Relaxed point defects in MgAgGaTe3 (I-42d)

Each is one defect in a periodic cell, named by the atoms that it adds and removes. Nearby atoms may have rearranged, and its site needn't be the most stable one. Unless it was free, the lattice is the bulk crystal's, which may come from another functional.

Mg in place of one Te atom (Ag16Ga16Mg17Te47, charge +3, atomic moments summing to 0.7 μB), relaxed in r2SCAN+rVV10:
96
Lattice="-12.7381 0 0 -6.369 -12.7381 0 3.1845 3.1845 18.4404" pbc="T T T"
Mg -9.62 -9.666 0.036
Mg -6.312 -0.076 0.042
Te -14.587 -5.131 1.372
Te -14.474 -11.254 1.465
Te -11.063 -7.894 1.615
Te -7.999 -4.83 1.574
Te -11.185 -1.573 1.631
Te -4.636 -1.536 1.612
Te -8.015 -11.278 1.663
Ag -12.735 -9.666 2.927
Ag -12.958 -3.364 2.924
Ga -9.553 -6.328 3.045
Ag -6.346 -3.155 3.035
Ga -9.543 -0.078 3.012
Ga -3.172 -0.05 3.184
Ag -6.567 -9.786 3.466
Ga -14.67 -5.23 4.042
Te -14.666 -8.207 4.391
Te -11.072 -4.779 4.531
Te -17.339 -11.197 4.628
Te -11.086 -11.159 4.568
Te -7.987 -7.823 4.639
Mg -4.732 -7.743 4.648
Te -4.633 -4.751 4.571
Te -1.68 -1.685 4.64
Te -8.01 -1.569 4.561
Ag -13.024 -6.392 5.837
Ga -9.603 -9.553 6.037
Ga -9.582 -3.132 6
Ag -6.36 -0.001 6.13
Ag -0.041 0.02 6.115
Ga -15.731 -9.765 6.239
Ga -3.265 -3.139 6.235
Ag -6.367 -6.174 6.289
Te -11.214 -7.976 7.396
Te -8.079 -11.036 7.553
Te -4.677 -8.148 7.586
Te -14.412 -4.708 7.619
Te -8.113 -4.584 7.637
Te -11.119 -1.682 7.552
Te -4.751 -1.619 7.689
Te -14.304 -11.194 7.791
Mg -9.654 -6.384 9.124
Mg -6.459 -9.573 9.229
Mg -12.644 -9.507 9.227
Mg -3.171 -6.401 9.24
Mg -12.721 -3.193 9.227
Mg -6.401 -3.152 9.269
Mg -9.624 -0.096 9.29
Mg -3.166 0.033 9.271
Te -14.209 -7.906 10.821
Te -7.935 -7.843 10.758
Te -11.248 -4.876 10.825
Te -4.875 -4.867 10.767
Te -1.469 -1.51 10.816
Te 1.462 1.526 10.795
Te -7.866 -1.503 10.886
Te -4.853 1.543 10.855
Ag -15.914 -9.588 12.213
Ag -3.208 -3.173 12.192
Ag -9.578 -9.483 12.27
Ga -6.386 -6.364 12.297
Ag -9.592 -3.189 12.255
Ga -12.761 -6.36 12.381
Ga -6.372 0.04 12.396
Ga -0.004 0.021 12.377
Te -4.83 -7.949 13.716
Te -7.874 -4.762 13.759
Te -1.617 -4.808 13.783
Te -11.149 -1.514 13.813
Te -4.754 -1.516 13.797
Te -7.935 1.595 13.835
Te -1.572 1.606 13.781
Te -11.16 -7.86 13.893
Ga -3.211 -6.418 15.086
Ga -9.463 -6.251 15.175
Ga -9.537 0.023 15.224
Ga -3.152 0.058 15.17
Ag -12.729 -3.204 15.348
Ag -6.38 -9.505 15.398
Ag -6.237 -3.206 15.441
Ag -12.79 -9.512 15.526
Te -8.007 -1.503 16.75
Te -1.684 -1.482 16.735
Te -8.135 -7.89 16.798
Te -14.596 -7.836 16.835
Te -4.733 -5.08 16.791
Te -10.989 -4.823 16.763
Te -4.652 1.518 16.814
Te 1.678 1.517 16.766
Mg -11.963 -7.337 17.275
Mg -3.771 -2.815 17.793
Mg -9.435 -3.185 18.375
Mg 0.027 0.01 18.382
Mg -6.416 0.051 18.41
Mg 3.146 3.129 18.421

Mg in place of one Te atom (Ag16Ga16Mg17Te47, charge -1, atomic moments summing to 0.4 μB), relaxed in r2SCAN+rVV10:
96
Lattice="-12.7381 0 0 -6.369 -12.7381 0 3.1845 3.1845 18.4404" pbc="T T T"
Mg -12.717 -6.41 0.026
Mg -12.79 -12.696 0.058
Mg -15.851 -9.641 0.056
Mg -6.276 -6.477 0.072
Te -10.969 -1.635 1.472
Te -8.029 -11.352 1.553
Te -11.039 -7.9 1.637
Te -14.447 -4.928 1.577
Te -7.999 -4.95 1.589
Te -4.696 -1.492 1.583
Te -14.48 -11.341 1.709
Te -4.647 -7.993 1.732
Ag -6.672 -9.435 2.924
Ag -12.699 -3.22 2.899
Ag -12.815 -9.556 3.022
Ag -6.327 -3.241 3.003
Ga -3.11 -6.416 3.242
Ga -9.57 -6.341 3.181
Ga -3.218 -0.007 3.175
Ga -9.861 -0.007 3.364
Te -1.656 -1.667 4.516
Te -7.966 -1.616 4.52
Te -11.106 -11.148 4.616
Mg -5.194 -11.138 4.607
Te -4.717 -4.822 4.613
Te -11.09 -4.729 4.611
Te -14.334 -7.935 4.692
Te -8.026 -7.88 4.693
Ga -16.205 -9.563 5.858
Ga -9.576 -9.544 6.042
Ga -3.183 -3.215 6.04
Ga -9.471 -3.139 5.976
Ag -12.693 -6.323 6.217
Ag -6.442 -0.018 6.207
Ag -6.324 -6.341 6.317
Ag -0.298 -0.134 6.297
Te -14.452 -10.952 7.521
Te -11.004 -1.559 7.488
Te -11.059 -8.068 7.636
Te -14.355 -4.608 7.636
Te -8.067 -4.626 7.639
Te -4.661 -1.667 7.585
Te -8.01 -10.942 7.654
Te -4.593 -7.93 7.739
Mg -12.636 -3.074 9.149
Mg -12.782 -9.584 9.18
Mg -6.28 -9.431 9.238
Mg -9.538 -6.366 9.228
Mg -6.348 -3.141 9.199
Mg -3.157 0.026 9.216
Mg -9.464 0.088 9.167
Mg -3.133 -6.251 9.312
Te -14.201 -7.872 10.841
Te -11.25 -4.832 10.8
Te -7.858 -1.495 10.822
Te -1.454 -1.502 10.809
Te -4.878 1.525 10.818
Te 1.503 1.516 10.803
Te -7.869 -7.879 10.865
Te -4.901 -4.786 10.879
Ag -15.909 -9.562 12.245
Ag -9.536 -3.197 12.242
Ag -9.558 -9.573 12.284
Ag -3.134 -3.162 12.27
Ga -12.716 -6.359 12.383
Ga -6.372 -6.355 12.397
Ga -6.354 0.005 12.381
Ga 0.026 0.01 12.373
Te -11.143 -7.9 13.838
Te -4.764 -7.902 13.818
Te -7.961 -4.833 13.847
Te -1.564 -4.83 13.842
Te -11.141 -1.552 13.811
Te -4.757 -1.533 13.829
Te -7.948 1.532 13.837
Te -1.568 1.526 13.833
Ga -9.552 -6.374 15.291
Ga -3.159 -6.385 15.27
Ga -9.551 -0.02 15.258
Ga -3.167 -0.004 15.277
Ag -12.727 -9.555 15.424
Ag -6.364 -9.53 15.4
Ag -12.715 -3.175 15.429
Ag -6.318 -3.215 15.397
Te -14.426 -7.889 16.849
Te -8.068 -7.893 16.847
Te -4.632 -4.871 16.842
Te -8.084 -1.587 16.78
Te -4.64 1.51 16.827
Te 1.688 1.499 16.794
Te -11.049 -4.875 16.855
Te -1.704 -1.54 16.855
Mg -6.313 -0.119 18.342
Mg -6.345 -6.386 18.435
Mg 0.007 -0.005 18.427
Mg -9.471 3.061 18.421

Mg in place of one Ag atom (Ag15Ga16Mg17Te48, charge +1), relaxed in r2SCAN+rVV10:
96
Lattice="-12.7381 0 0 -6.369 -12.7381 0 3.1845 3.1845 18.4404" pbc="T T T"
Te -14.413 -11.247 1.605
Te -8.036 -11.238 1.592
Te -11.069 -7.858 1.604
Te -4.696 -7.859 1.617
Te -14.412 -4.879 1.612
Te -8.038 -4.877 1.603
Te -11.074 -1.498 1.591
Te -4.697 -1.486 1.606
Ag -12.738 -9.552 3.023
Ag -6.393 -9.54 3.027
Ag -12.714 -3.205 3.021
Ag -6.363 -3.19 3.026
Ga -9.548 -6.372 3.143
Ga -9.537 -0.036 3.124
Ga -3.204 0.038 3.126
Ga -3.179 -6.373 3.168
Te -11.104 -11.151 4.605
Te -17.437 -11.137 4.589
Te -14.382 -7.97 4.614
Te -8.007 -7.942 4.613
Te -11.095 -4.8 4.605
Te -4.715 -4.774 4.611
Te -8.003 -1.589 4.602
Te -1.667 -1.602 4.586
Ga -9.572 -9.533 6.005
Ga -9.541 -3.206 6.003
Ga -15.903 -9.533 6.092
Ga -3.191 -3.215 6.089
Mg 0.002 -0.002 6.146
Ag -12.73 -6.394 6.197
Ag -6.368 -6.348 6.198
Ag -6.368 -0.004 6.197
Te -14.409 -11.051 7.621
Te -8.039 -11.05 7.597
Te -11.054 -8.088 7.616
Te -4.707 -8.06 7.616
Te -14.396 -4.688 7.62
Te -8.058 -4.658 7.613
Te -11.072 -1.695 7.6
Te -4.693 -1.699 7.614
Mg -12.741 -9.555 9.235
Mg -6.36 -9.543 9.247
Mg -9.558 -6.371 9.226
Mg -3.188 -6.371 9.242
Mg -6.369 -3.186 9.23
Mg -12.754 -3.195 9.253
Mg -9.543 0.01 9.256
Mg -3.203 -0.016 9.254
Te -14.224 -7.879 10.832
Te -7.862 -7.878 10.83
Te -11.249 -4.861 10.831
Te -4.889 -4.861 10.832
Te -7.855 -1.515 10.834
Te -1.49 -1.508 10.838
Te -4.886 1.513 10.835
Te 1.481 1.508 10.834
Ag -15.924 -9.551 12.252
Ag -9.556 -9.554 12.257
Ag -9.558 -3.186 12.257
Ag -3.192 -3.19 12.255
Ga -12.746 -6.364 12.399
Ga -6.375 -6.367 12.4
Ga -6.376 0.004 12.402
Ga -0.007 0.005 12.407
Te -11.152 -7.907 13.829
Te -4.781 -7.911 13.83
Te -7.962 -4.826 13.834
Te -1.59 -4.821 13.836
Te -11.152 -1.541 13.831
Te -4.781 -1.54 13.83
Te -7.962 1.547 13.835
Te -1.591 1.547 13.839
Ga -9.555 -6.372 15.264
Ga -3.185 -6.37 15.262
Ga -9.552 -0.004 15.263
Ga -3.184 -0.004 15.265
Ag -12.733 -9.552 15.417
Ag -6.363 -9.55 15.423
Ag -12.733 -3.182 15.424
Ag -6.364 -3.186 15.415
Te -14.434 -7.876 16.825
Te -8.069 -7.878 16.829
Te -11.037 -4.863 16.832
Te -4.665 -4.859 16.827
Te -8.069 -1.515 16.824
Te -1.698 -1.509 16.832
Te -4.668 1.508 16.827
Te 1.7 1.504 16.828
Mg -9.555 -9.552 18.428
Mg -3.185 -9.552 18.415
Mg -12.743 -6.363 18.428
Mg -6.375 -6.356 18.419
Mg -9.557 -3.181 18.433
Mg -3.18 -3.188 18.434
Mg -6.366 -0.008 18.417
Mg 0.002 0 18.43

Ga in place of one Te atom (Ag16Ga17Mg16Te47, charge +3), loosely relaxed in r2SCAN+rVV10:
96
Lattice="-12.7381 0 0 -6.369 -12.7381 0 3.1845 3.1845 18.4404" pbc="T T T"
Mg -9.646 -9.604 0.002
Mg -9.568 -3.171 0.017
Mg -6.307 -0.005 0.074
Te -8.061 -11.282 1.549
Te -14.585 -11.142 1.496
Te -14.517 -4.966 1.515
Te -11.047 -7.851 1.618
Te -8.008 -4.866 1.647
Te -11.127 -1.54 1.633
Te -4.689 -1.466 1.676
Ga -16.746 -9.077 2.095
Ag -12.664 -9.68 2.889
Ag -12.828 -3.281 3.017
Ag -6.354 -3.162 3.058
Ga -9.535 -0.096 3.107
Ag -6.524 -9.718 3.165
Ga -9.548 -6.366 3.173
Ga -3.155 0.018 3.206
Ga -2.825 -5.954 3.621
Te -14.413 -8.067 4.513
Te -17.371 -11.111 4.564
Te -11.073 -11.13 4.611
Te -7.952 -7.898 4.607
Te -11.093 -4.782 4.584
Te -7.994 -1.57 4.618
Te -1.624 -1.598 4.598
Te -4.744 -4.695 4.734
Ga -9.519 -9.525 6.039
Ga -9.578 -3.162 6.043
Ga -15.938 -9.532 6.18
Ag -12.744 -6.375 6.167
Ga -3.163 -3.064 6.163
Ag -6.353 0.029 6.188
Ag -0.022 0.026 6.181
Ag -6.386 -6.351 6.297
Te -14.387 -11.029 7.63
Te -8.02 -11.008 7.588
Te -11.062 -8.045 7.564
Te -14.379 -4.656 7.59
Te -8.06 -4.611 7.617
Te -11.072 -1.648 7.574
Te -4.696 -8.028 7.674
Te -4.705 -1.616 7.669
Mg -12.703 -9.521 9.236
Mg -9.578 -6.329 9.205
Mg -12.72 -3.149 9.231
Mg -6.377 -3.142 9.249
Mg -9.566 0.015 9.237
Mg -6.405 -9.526 9.271
Mg -3.138 -6.322 9.254
Mg -3.165 0.072 9.266
Te -14.223 -7.884 10.845
Te -7.918 -7.843 10.844
Te -11.261 -4.849 10.847
Te -4.872 -4.826 10.815
Te -7.855 -1.459 10.843
Te -1.484 -1.482 10.832
Te 1.471 1.524 10.827
Te -4.86 1.576 10.88
Ag -15.943 -9.551 12.241
Ag -9.587 -3.134 12.217
Ag -3.231 -3.1 12.236
Ag -9.598 -9.464 12.337
Ga -6.37 -6.341 12.339
Ga -12.782 -6.338 12.392
Ga -0.011 0.032 12.397
Ga -6.37 0.052 12.396
Te -4.837 -7.933 13.796
Te -1.64 -4.786 13.794
Te -7.878 -4.704 13.77
Te -11.164 -1.518 13.83
Te -7.993 1.569 13.839
Te -1.572 1.614 13.839
Te -4.797 -1.486 13.861
Te -11.2 -7.828 13.95
Ga -3.194 -6.403 15.135
Ga -9.505 -6.156 15.166
Ga -3.198 0.097 15.212
Ga -9.578 0.008 15.264
Ag -12.762 -3.178 15.356
Ag -12.916 -9.581 15.543
Ag -6.382 -9.498 15.485
Ag -6.299 -3.16 15.511
Te -8.192 -7.83 16.797
Te -4.728 -5.017 16.799
Te -11.078 -4.824 16.822
Te -8.076 -1.489 16.843
Te -1.708 -1.464 16.775
Te 1.668 1.503 16.838
Te -14.541 -7.744 16.935
Te -4.681 1.581 16.877
Mg -11.813 -7.477 17.073
Mg -3.591 -2.947 18.031
Mg -9.501 -3.226 18.415
Mg -0.078 0.057 18.426
Mg -9.546 3.137 18.412

Ga in place of one Te atom (Ag16Ga17Mg16Te47, charge -1), relaxed in r2SCAN+rVV10:
96
Lattice="-12.7381 0 0 -6.369 -12.7381 0 3.1845 3.1845 18.4404" pbc="T T T"
Mg -12.737 -6.393 0.028
Mg -3.182 -3.23 0.001
Mg -15.927 -9.588 0.114
Mg -12.676 -0.077 0.052
Mg -6.248 -6.593 0.191
Te -14.366 -11.309 1.596
Te -8.079 -11.303 1.559
Te -11.046 -7.874 1.624
Te -14.485 -4.977 1.62
Te -8.002 -4.976 1.583
Te -10.973 -1.548 1.611
Te -4.722 -1.536 1.572
Te -4.783 -8.198 1.976
Ag -12.764 -3.212 2.947
Ag -12.757 -9.57 3.023
Ag -6.285 -3.335 2.997
Ga -3.236 -0.029 3.13
Ga -9.541 -6.378 3.194
Ga -3.157 -6.509 3.258
Ga -9.54 0.023 3.297
Ag -6.587 -10.131 3.605
Te -7.863 -1.656 4.538
Ga -17.237 -11.155 4.622
Te -11.097 -11.158 4.618
Te -11.064 -4.727 4.585
Te -1.663 -1.602 4.551
Te -8.028 -7.967 4.669
Te -14.243 -7.927 4.696
Te -4.686 -4.855 4.658
Ag -0.202 0.523 5.631
Ga -15.912 -9.6 5.961
Ga -3.164 -3.191 6.041
Ga -9.519 -3.073 5.971
Ga -9.593 -9.543 6.094
Ag -12.665 -6.262 6.241
Ag -6.386 -0.016 6.219
Ag -6.394 -6.372 6.29
Te -11.136 -1.377 7.253
Te -14.346 -10.997 7.647
Te -4.607 -8.029 7.636
Te -14.355 -4.589 7.649
Te -8.107 -4.598 7.62
Te -4.669 -1.701 7.617
Te -8.067 -11.008 7.663
Te -11.074 -8.038 7.659
Mg -12.604 -2.971 9.044
Mg -9.55 0.029 9.122
Mg -6.322 -9.489 9.19
Mg -9.537 -6.346 9.242
Mg -3.162 -6.308 9.229
Mg -6.373 -3.167 9.208
Mg -3.179 -0.009 9.249
Mg -12.712 -9.549 9.276
Te -11.269 -4.772 10.749
Te -14.228 -7.855 10.842
Te -4.898 -4.833 10.845
Te -7.886 -1.494 10.802
Te -1.437 -1.523 10.817
Te 1.494 1.512 10.802
Te -7.858 -7.889 10.852
Te -4.853 1.509 10.883
Ag -15.92 -9.567 12.243
Ag -9.547 -3.196 12.243
Ag -3.147 -3.188 12.242
Ag -9.509 -9.58 12.331
Ga -12.738 -6.304 12.343
Ga -6.375 -6.364 12.4
Ga -6.388 -0.005 12.391
Ga 0.024 0.004 12.384
Te -11.155 -7.864 13.795
Te -4.764 -7.908 13.827
Te -11.14 -1.554 13.836
Te -4.777 -1.567 13.814
Te -7.963 1.535 13.845
Te -7.966 -4.825 13.851
Te -1.576 -4.819 13.854
Te -1.566 1.482 13.895
Ga -9.576 -6.364 15.286
Ga -3.159 -6.394 15.285
Ga -3.189 -0.073 15.314
Ga -9.549 -0.02 15.279
Ag -6.328 -9.559 15.425
Ag -12.723 -9.528 15.392
Ag -12.724 -3.169 15.45
Ag -6.332 -3.213 15.426
Te -8.056 -7.879 16.807
Te -8.067 -1.556 16.825
Te -4.68 1.488 16.806
Te -14.419 -7.897 16.864
Te -11.072 -4.88 16.88
Te -4.62 -4.868 16.856
Te -1.734 -1.606 16.922
Te 1.712 1.484 16.853
Mg -6.368 -6.366 18.427
Mg -6.342 -0.059 18.437
Mg -3.178 3.17 18.403

Ga in place of one Te atom (Ag16Ga17Mg16Te47, charge -3), loosely relaxed in r2SCAN+rVV10:
96
Lattice="-12.7381 0 0 -6.369 -12.7381 0 3.1845 3.1845 18.4404" pbc="T T T"
Mg -12.718 -12.721 0.031
Mg -15.852 -9.604 0.031
Mg -9.549 -9.561 0.039
Mg -12.725 -6.393 0.041
Mg -9.545 -3.214 0.01
Mg -3.168 -3.204 0.022
Mg -12.695 -0.079 0.044
Mg -6.32 -6.413 0.064
Te -14.393 -11.289 1.61
Te -8.031 -11.276 1.582
Te -11.042 -7.866 1.639
Te -4.641 -7.91 1.624
Te -14.39 -4.876 1.626
Te -8.022 -4.91 1.611
Te -10.978 -1.507 1.575
Te -4.675 -1.507 1.621
Ag -12.788 -9.545 3.027
Ag -12.72 -3.103 2.987
Ag -6.323 -9.619 3.053
Ag -6.346 -3.223 3.059
Ga -3.117 -6.422 3.199
Ga -9.563 -6.34 3.244
Ga -3.165 0.005 3.186
Ga -9.796 0.242 3.395
Te -8.001 -1.566 4.535
Ga -17.866 -11.186 4.614
Te -11.104 -11.155 4.618
Te -7.987 -8.007 4.576
Te -4.744 -4.876 4.606
Te -11.108 -4.69 4.639
Te -14.365 -7.956 4.667
Te -1.635 -1.577 4.65
Ga -16.183 -9.768 5.745
Ga -9.535 -9.569 6.041
Ga -3.219 -3.212 5.99
Ga -9.495 -3.101 6.003
Ag -12.722 -6.326 6.195
Ag -6.423 -0.027 6.215
Ag -0.016 0.071 6.183
Ag -6.389 -6.451 6.258
Te -14.42 -10.98 7.554
Te -11.049 -8.058 7.606
Te -4.626 -8.067 7.626
Te -8.047 -4.656 7.591
Te -1.678 -4.637 7.62
Te -4.693 -1.704 7.61
Te -11.033 -1.628 7.582
Te -8.079 -11.035 7.685
Mg -9.483 0.064 9.149
Mg -12.747 -9.585 9.171
Mg -6.334 -9.489 9.169
Mg -3.198 -6.361 9.201
Mg -9.545 -6.347 9.198
Mg -6.383 -3.173 9.201
Mg -12.692 -3.138 9.151
Mg -3.215 -0.016 9.239
Te -14.229 -7.896 10.802
Te -7.86 -7.871 10.829
Te -11.265 -4.841 10.799
Te -4.876 -4.824 10.833
Te -7.887 -1.512 10.823
Te -1.473 -1.523 10.817
Te -4.893 1.518 10.849
Te 1.501 1.523 10.787
Ag -15.915 -9.569 12.24
Ag -9.568 -3.205 12.249
Ag -9.56 -9.54 12.265
Ag -3.17 -3.169 12.274
Ga 0.022 0.015 12.347
Ga -12.752 -6.373 12.365
Ga -6.365 -6.352 12.37
Ga -6.396 -0.002 12.389
Te -11.152 -7.898 13.838
Te -4.762 -7.891 13.812
Te -7.951 -4.83 13.828
Te -1.595 -4.833 13.848
Te -11.15 -1.537 13.821
Te -4.783 -1.525 13.831
Te -1.575 1.532 13.804
Te -7.967 1.542 13.859
Ga -9.534 -6.387 15.286
Ga -3.182 -6.372 15.296
Ga -9.556 -0.017 15.283
Ga -3.168 -0.001 15.284
Ag -6.348 -9.561 15.37
Ag -12.726 -9.546 15.439
Ag -12.732 -3.179 15.421
Ag -6.342 -3.199 15.405
Te -8.017 -7.894 16.83
Te -11.029 -4.858 16.832
Te -8.066 -1.547 16.823
Te -4.657 1.508 16.849
Te 1.692 1.502 16.825
Te -14.444 -7.886 16.859
Te -4.664 -4.859 16.86
Te -1.694 -1.534 16.864

Ga in place of one Te atom (Ag16Ga17Mg16Te47, charge +2, atomic moments summing to 0.6 μB), relaxed in r2SCAN+rVV10:
96
Lattice="-12.7381 0 0 -6.369 -12.7381 0 3.1845 3.1845 18.4404" pbc="T T T"
Mg -9.645 -9.601 0.018
Mg -12.733 -6.347 0.015
Mg -9.576 -3.155 0.022
Mg -3.194 -3.183 0.022
Mg -12.755 -12.67 0.192
Te -14.645 -10.996 1.547
Te -8.072 -11.297 1.56
Te -11.069 -7.85 1.61
Te -14.487 -4.95 1.606
Te -11.105 -1.503 1.637
Te -4.689 -1.475 1.641
Te -8.012 -4.836 1.652
Ga -4.253 -8.834 2.184
Ag -12.727 -9.569 3.023
Ag -12.776 -3.261 3.024
Ag -6.319 -3.162 3.103
Ga -9.554 -0.011 3.125
Ag -6.487 -9.779 3.177
Ga -3.229 -6.499 3.16
Ga -9.544 -6.379 3.152
Ga -3.167 -0.012 3.203
Te -11.077 -11.144 4.597
Te -7.942 -7.922 4.589
Te -11.064 -4.78 4.591
Te -4.702 -4.812 4.607
Te -1.622 -1.611 4.597
Te -7.991 -1.539 4.595
Te -17.384 -11.143 4.678
Te -14.32 -7.98 4.672
Ga -9.522 -9.545 6.016
Ga -9.539 -3.158 6.029
Ga -3.17 -3.196 6.047
Ga -15.851 -9.515 6.163
Ag -12.682 -6.328 6.225
Ag -6.348 -6.325 6.231
Ag -6.343 0.019 6.208
Ag -0.042 -0.019 6.22
Te -8.04 -11.02 7.601
Te -11.033 -8.069 7.582
Te -4.7 -8.052 7.641
Te -14.393 -4.667 7.609
Te -8.04 -4.632 7.605
Te -11.053 -1.679 7.594
Te -4.676 -1.695 7.6
Te -14.376 -11.052 7.664
Mg -12.7 -9.528 9.234
Mg -6.396 -9.526 9.246
Mg -3.164 -6.35 9.228
Mg -9.563 -6.335 9.195
Mg -12.737 -3.16 9.222
Mg -6.367 -3.147 9.223
Mg -9.565 0.009 9.245
Mg -3.192 0.023 9.223
Te -14.216 -7.873 10.838
Te -7.9 -7.843 10.839
Te -11.251 -4.846 10.834
Te -4.861 -4.823 10.813
Te -7.839 -1.466 10.846
Te -1.488 -1.48 10.831
Te 1.478 1.537 10.829
Te -4.856 1.554 10.861
Ag -15.935 -9.529 12.246
Ag -9.575 -3.137 12.221
Ag -9.592 -9.483 12.309
Ga -6.357 -6.339 12.335
Ag -3.229 -3.103 12.25
Ga -12.763 -6.333 12.383
Ga -0.008 0.036 12.386
Ga -6.367 0.058 12.403
Te -4.829 -7.917 13.805
Te -1.623 -4.785 13.795
Te -7.879 -4.719 13.766
Te -11.145 -1.503 13.822
Te -1.574 1.619 13.826
Te -11.171 -7.827 13.928
Te -4.773 -1.458 13.877
Te -7.966 1.597 13.852
Ga -3.186 -6.384 15.151
Ga -9.481 -6.176 15.189
Ga -9.561 0.03 15.266
Ga -3.174 0.122 15.256
Ag -12.744 -3.169 15.351
Ag -12.856 -9.521 15.545
Ag -6.403 -9.488 15.468
Ag -6.314 -3.141 15.469
Te -8.206 -7.854 16.828
Te -4.743 -5 16.796
Te -11.05 -4.804 16.805
Te -8.07 -1.483 16.838
Te -1.694 -1.466 16.782
Te 1.658 1.512 16.826
Te -14.541 -7.736 16.935
Te -4.672 1.61 16.913
Mg -11.811 -7.438 17.138
Mg -3.658 -2.874 17.988
Mg -9.551 3.133 18.414

Ga in place of one Te atom (Ag16Ga17Mg16Te47, charge -2, atomic moments summing to 0.5 μB), loosely relaxed in r2SCAN+rVV10:
96
Lattice="-12.7381 0 0 -6.369 -12.7381 0 3.1845 3.1845 18.4404" pbc="T T T"
Mg -12.737 -12.713 0.029
Mg -15.866 -9.599 0.045
Mg -9.547 -9.557 0.01
Mg -12.729 -6.381 0.03
Mg -3.174 -3.191 0.007
Mg -12.689 -0.081 0.04
Mg -6.308 -6.439 0.071
Te -14.41 -11.294 1.627
Te -8.053 -11.292 1.569
Te -11.046 -7.867 1.623
Te -14.419 -4.889 1.611
Te -8.022 -4.917 1.599
Te -10.976 -1.515 1.581
Te -4.692 -1.503 1.606
Te -4.671 -7.953 1.688
Ag -12.783 -9.548 3.02
Ag -6.34 -3.23 3.04
Ag -12.714 -3.142 2.968
Ag -6.427 -9.632 3.099
Ga -3.123 -6.426 3.212
Ga -9.562 -6.349 3.202
Ga -3.186 -0.004 3.178
Ga -9.758 0.187 3.397
Te -7.982 -1.59 4.543
Ga -17.787 -11.163 4.609
Te -11.107 -11.154 4.614
Te -8.011 -7.948 4.626
Te -4.725 -4.846 4.614
Te -11.092 -4.724 4.615
Te -1.647 -1.606 4.608
Te -14.342 -7.948 4.668
Ga -16.131 -9.729 5.781
Ga -9.561 -9.554 6.043
Ga -3.194 -3.214 6.021
Ga -9.499 -3.119 5.997
Ag -0.072 0.092 6.131
Ag -12.715 -6.324 6.2
Ag -6.42 -0.023 6.214
Ag -6.359 -6.405 6.281
Te -11.052 -1.601 7.527
Te -14.423 -10.991 7.568
Te -11.067 -8.06 7.618
Te -4.614 -8.056 7.631
Te -8.066 -4.652 7.614
Te -14.397 -4.639 7.632
Te -4.683 -1.701 7.603
Te -8.076 -11.007 7.666
Mg -12.678 -3.116 9.149
Mg -12.76 -9.581 9.185
Mg -6.328 -9.482 9.177
Mg -9.549 -6.366 9.214
Mg -3.192 -6.349 9.22
Mg -6.375 -3.171 9.2
Mg -9.499 0.05 9.158
Mg -3.198 -0.006 9.227
Te -14.219 -7.879 10.823
Te -7.859 -7.88 10.842
Te -11.259 -4.837 10.804
Te -4.885 -4.825 10.84
Te -7.869 -1.504 10.825
Te -1.468 -1.517 10.817
Te -4.887 1.516 10.841
Te 1.489 1.517 10.796
Ag -15.915 -9.57 12.236
Ag -9.553 -3.198 12.246
Ag -9.558 -9.556 12.269
Ag -3.161 -3.178 12.26
Ga -12.739 -6.36 12.371
Ga -6.366 -6.357 12.382
Ga -6.379 0.004 12.389
Ga 0.016 0.01 12.362
Te -11.153 -7.897 13.832
Te -4.763 -7.902 13.813
Te -7.957 -4.83 13.836
Te -1.583 -4.833 13.842
Te -11.146 -1.54 13.819
Te -4.774 -1.537 13.827
Te -7.96 1.541 13.847
Te -1.581 1.525 13.827
Ga -9.55 -6.373 15.28
Ga -3.171 -6.384 15.282
Ga -9.554 -0.013 15.273
Ga -3.178 -0.009 15.281
Ag -12.727 -9.55 15.434
Ag -6.355 -9.55 15.388
Ag -12.727 -3.176 15.42
Ag -6.341 -3.201 15.41
Te -8.047 -7.884 16.822
Te -11.038 -4.859 16.838
Te -4.647 -4.863 16.845
Te -8.066 -1.543 16.815
Te -4.65 1.506 16.837
Te 1.696 1.506 16.819
Te -14.436 -7.888 16.858
Te -1.702 -1.534 16.856
Mg -6.362 -0.029 18.436
